Relaxed structures: Ir(111) on CaO(110) (rock salt structure)

The metal film is strained to fit the substrate, and the learned potential PET-MAD placed it. DFT then relaxed the substrate's upper half and the film's two nearest planes, with the rest of the film rigid.

The substrate's slab alone (20 Ca and 20 O atoms), relaxed in r2SCAN+rVV10:
40
Lattice="0 4.7797 0 -13.5192 0 0 0 0 26.7277" pbc="T T F"
Ca -11.832 2.391 5.5
Ca -8.452 2.391 5.5
Ca -5.073 2.391 5.5
Ca -1.693 2.391 5.5
O -11.828 4.779 5.531
O -8.449 4.779 5.531
O -5.069 4.779 5.531
O -1.689 4.779 5.531
O -10.14 2.39 7.043
O -6.76 2.39 7.043
O -3.381 2.39 7.043
O -0.001 2.39 7.043
Ca -10.139 4.778 7.042
Ca -6.759 4.778 7.042
Ca -3.379 4.778 7.042
Ca 0.001 4.778 7.042
O -11.829 0 8.796
O -8.45 0 8.796
O -5.07 0 8.796
O -1.69 0 8.796
Ca -11.829 2.39 8.796
Ca -8.45 2.39 8.796
Ca -5.07 2.39 8.796
Ca -1.69 2.39 8.796
Ca -13.518 0.001 10.551
Ca -10.138 0.001 10.551
Ca -6.758 0.001 10.551
Ca -3.378 0.001 10.551
O -10.14 2.39 10.554
O -6.761 2.39 10.554
O -3.381 2.39 10.554
O -0.001 2.39 10.554
Ca -11.831 2.395 12.093
Ca -8.451 2.395 12.093
Ca -5.071 2.395 12.093
Ca -1.691 2.395 12.093
O -11.831 4.771 12.06
O -8.451 4.771 12.06
O -5.071 4.771 12.06
O -1.691 4.771 12.06

The strained film alone (40 Ir atoms), relaxed in r2SCAN+rVV10:
40
Lattice="0 4.7797 0 -13.5192 0 0 0 0 26.7277" pbc="T T F"
Ir -12.473 0.654 14.395
Ir -9.769 0.654 14.395
Ir -7.065 0.654 14.395
Ir -4.362 0.654 14.395
Ir -1.658 0.654 14.395
Ir -11.121 3.043 14.395
Ir -8.417 3.043 14.395
Ir -5.713 3.043 14.395
Ir -3.01 3.043 14.395
Ir -0.306 3.043 14.395
Ir -12.474 2.24 16.562
Ir -9.77 2.24 16.562
Ir -7.066 2.24 16.562
Ir -4.362 2.24 16.562
Ir -1.658 2.24 16.562
Ir -11.122 4.63 16.562
Ir -8.418 4.63 16.562
Ir -5.714 4.63 16.562
Ir -3.01 4.63 16.562
Ir -0.306 4.63 16.562
Ir -11.122 1.433 18.732
Ir -8.418 1.433 18.732
Ir -5.714 1.433 18.732
Ir -3.011 1.433 18.732
Ir -0.307 1.433 18.732
Ir -12.474 3.822 18.732
Ir -9.77 3.822 18.732
Ir -7.066 3.822 18.732
Ir -4.362 3.822 18.732
Ir -1.659 3.822 18.732
Ir -12.474 0.636 20.946
Ir -9.77 0.636 20.946
Ir -7.066 0.636 20.946
Ir -4.362 0.636 20.946
Ir -1.659 0.636 20.946
Ir -11.122 3.026 20.946
Ir -8.418 3.026 20.946
Ir -5.714 3.026 20.946
Ir -3.011 3.026 20.946
Ir -0.307 3.026 20.946
